Relaxed structures: Fm-3m NaCl(110) on Cmcm TlI(001)

4 cells of NaCl(110) on 3 of TlI(001), with [1-12] along [1-10]; the film is strained by +1.3% and +0.2% in the plane and −0.4% along its normal. The learned potential PET-MAD placed the film on the substrate, for up to three pairs of terminations. DFT then relaxed up to 6 Å on each side of the interface, with the rest of the substrate held and the rest of the film rigid, and the same atoms of each slab alone.

The interface (40 Cl, 21 I, 40 Na and 21 Tl atoms), relaxed in r2SCAN+rVV10:
122
Lattice="-2.2963 6.4261 0 -11.4815 -6.4261 0 0 0 50.4" pbc="T T F"
I -9.189 -4.901 7.053
Tl -9.192 -1.477 7.125
Tl -4.6 -1.477 7.125
I -6.893 1.525 7.053
I -2.3 1.526 7.053
Tl -2.304 4.949 7.125
Tl -11.483 -5.119 9.639
Tl -9.187 1.307 9.639
Tl -4.594 1.307 9.639
I -11.485 -1.808 9.669
I -6.892 -1.808 9.669
I -4.596 4.618 9.669
I -9.185 -4.674 12.345
Tl -9.185 -1.353 12.345
Tl -4.593 -1.353 12.345
I -6.889 1.752 12.345
I -2.296 1.752 12.345
Tl -2.296 5.073 12.345
Tl -11.482 -5.073 14.953
I -11.482 -1.752 14.953
I -6.889 -1.752 14.953
Tl -9.185 1.353 14.953
Tl -4.593 1.353 14.953
I -4.593 4.674 14.953
I -9.185 -4.674 17.56
Tl -9.185 -1.353 17.56
Tl -4.593 -1.353 17.56
I -6.889 1.752 17.56
I -2.296 1.752 17.56
Tl -2.296 5.073 17.56
I -11.497 -1.857 19.936
Tl -11.477 -5.213 19.988
Tl -4.699 1.602 20.056
I -6.822 -1.55 20.347
I -4.647 4.899 20.276
Tl -9.055 0.872 20.46
Tl -8.642 -3.723 22.829
Tl -1.945 4.787 22.815
I -7.166 2.252 23.054
Tl -4.961 -0.184 23.233
I -12.059 -4.698 23.327
I -10.086 -0.843 23.427
Cl -6.285 -1.212 25.675
Na -8.61 0.475 25.724
Cl -4.03 1.9 25.676
Cl -8.643 -4.271 25.762
Na -10.98 -2.762 25.808
Na -6.306 3.473 25.798
Cl -13.302 -1.244 25.855
Na -1.693 0.449 25.892
Na -12.063 0.431 27.628
Na -5.185 0.38 27.64
Cl -12.064 -4.398 27.749
Na -7.484 -2.759 27.659
Cl -2.909 -1.249 27.651
Cl -9.771 -1.148 27.694
Cl -7.49 1.996 27.701
Na -2.92 3.55 27.663
Cl -6.332 -1.198 29.648
Cl -4.05 1.987 29.648
Cl -8.633 -4.398 29.652
Na -10.924 -2.782 29.657
Cl -13.235 -1.205 29.657
Na -8.647 0.41 29.66
Na -1.737 0.386 29.659
Na -6.342 3.609 29.658
Cl -12.081 -4.415 31.613
Na -7.488 -2.809 31.613
Cl -9.784 -1.202 31.613
Cl -2.896 -1.202 31.613
Na -12.081 0.404 31.613
Na -5.192 0.404 31.613
Cl -7.488 2.011 31.613
Na -2.896 3.617 31.613
Cl -8.636 -4.415 33.568
Na -10.933 -2.809 33.568
Cl -13.229 -1.202 33.568
Cl -6.34 -1.202 33.568
Na -8.636 0.404 33.568
Na -1.748 0.404 33.568
Cl -4.044 2.011 33.568
Na -6.34 3.617 33.568
Cl -12.081 -4.415 35.523
Na -7.488 -2.809 35.523
Cl -9.784 -1.202 35.523
Cl -2.896 -1.202 35.523
Na -12.081 0.404 35.523
Na -5.192 0.404 35.523
Cl -7.488 2.011 35.523
Na -2.896 3.617 35.523
Cl -8.636 -4.415 37.478
Na -10.933 -2.809 37.478
Cl -13.229 -1.202 37.478
Cl -6.34 -1.202 37.478
Na -8.636 0.404 37.478
Na -1.748 0.404 37.478
Cl -4.044 2.011 37.478
Na -6.34 3.617 37.478
Cl -12.079 -4.415 39.448
Na -7.489 -2.809 39.403
Cl -9.782 -1.202 39.448
Cl -2.893 -1.202 39.448
Na -12.081 0.404 39.403
Na -5.193 0.404 39.403
Cl -7.486 2.011 39.448
Na -2.896 3.617 39.403
Cl -8.631 -4.416 41.368
Cl -13.224 -1.203 41.368
Cl -6.335 -1.203 41.368
Cl -4.038 2.01 41.368
Na -10.923 -2.807 41.462
Na -8.627 0.406 41.462
Na -1.738 0.406 41.462
Na -6.331 3.619 41.462
Na -7.484 -2.811 43.167
Na -12.077 0.401 43.167
Na -5.188 0.401 43.167
Na -2.892 3.614 43.167
Cl -12.071 -4.416 43.362
Cl -9.774 -1.203 43.362
Cl -2.886 -1.203 43.362
Cl -7.478 2.01 43.362

The strained slab of Fm-3m NaCl(110) alone (40 Cl and 40 Na atoms), relaxed in r2SCAN+rVV10:
80
Lattice="-2.2963 6.4261 0 -11.4815 -6.4261 0 0 0 30.72" pbc="T T F"
Cl -8.633 -4.418 6.546
Cl -13.226 -1.206 6.543
Cl -6.339 -1.207 6.545
Cl -4.043 2.008 6.541
Na -10.932 -2.815 6.737
Na -8.64 0.402 6.737
Na -1.749 0.401 6.734
Na -6.35 3.619 6.733
Na -7.486 -2.811 8.442
Na -12.083 0.399 8.439
Na -5.187 0.407 8.439
Na -2.897 3.616 8.435
Cl -12.084 -4.417 8.539
Cl -9.786 -1.204 8.54
Cl -2.896 -1.203 8.537
Cl -7.488 2.009 8.54
Cl -8.641 -4.418 10.463
Na -10.935 -2.812 10.504
Cl -13.234 -1.204 10.462
Cl -6.343 -1.203 10.462
Na -8.64 0.402 10.505
Na -1.75 0.403 10.504
Cl -4.047 2.009 10.462
Na -6.344 3.616 10.505
Cl -12.088 -4.417 12.43
Na -7.495 -2.81 12.43
Cl -9.791 -1.204 12.43
Cl -2.902 -1.204 12.43
Na -12.088 0.403 12.43
Na -5.199 0.403 12.43
Cl -7.495 2.009 12.43
Na -2.902 3.616 12.43
Cl -8.643 -4.417 14.384
Na -10.939 -2.81 14.384
Cl -13.236 -1.204 14.384
Cl -6.347 -1.204 14.384
Na -8.643 0.403 14.384
Na -1.754 0.403 14.384
Cl -4.051 2.009 14.384
Na -6.347 3.616 14.384
Cl -12.088 -4.417 16.34
Na -7.495 -2.81 16.34
Cl -9.791 -1.204 16.34
Cl -2.902 -1.204 16.34
Na -12.088 0.403 16.34
Na -5.199 0.403 16.34
Cl -7.495 2.009 16.34
Na -2.902 3.616 16.34
Cl -8.643 -4.417 18.294
Na -10.939 -2.81 18.294
Cl -13.236 -1.204 18.294
Cl -6.347 -1.204 18.294
Na -8.643 0.403 18.294
Na -1.754 0.403 18.294
Cl -4.051 2.009 18.294
Na -6.347 3.616 18.294
Na -7.496 -2.81 20.219
Na -12.088 0.403 20.219
Na -5.199 0.403 20.219
Na -2.903 3.616 20.219
Cl -12.085 -4.417 20.265
Cl -9.789 -1.204 20.265
Cl -2.9 -1.204 20.265
Cl -7.493 2.009 20.265
Cl -8.638 -4.418 22.185
Cl -13.23 -1.205 22.185
Cl -6.341 -1.205 22.185
Cl -4.045 2.008 22.185
Na -10.93 -2.808 22.278
Na -8.634 0.405 22.278
Na -1.745 0.405 22.278
Na -6.337 3.618 22.278
Na -7.491 -2.813 23.984
Na -12.084 0.4 23.984
Na -5.195 0.4 23.984
Na -2.898 3.613 23.984
Cl -12.078 -4.417 24.179
Cl -9.781 -1.204 24.179
Cl -2.892 -1.204 24.179
Cl -7.485 2.009 24.179
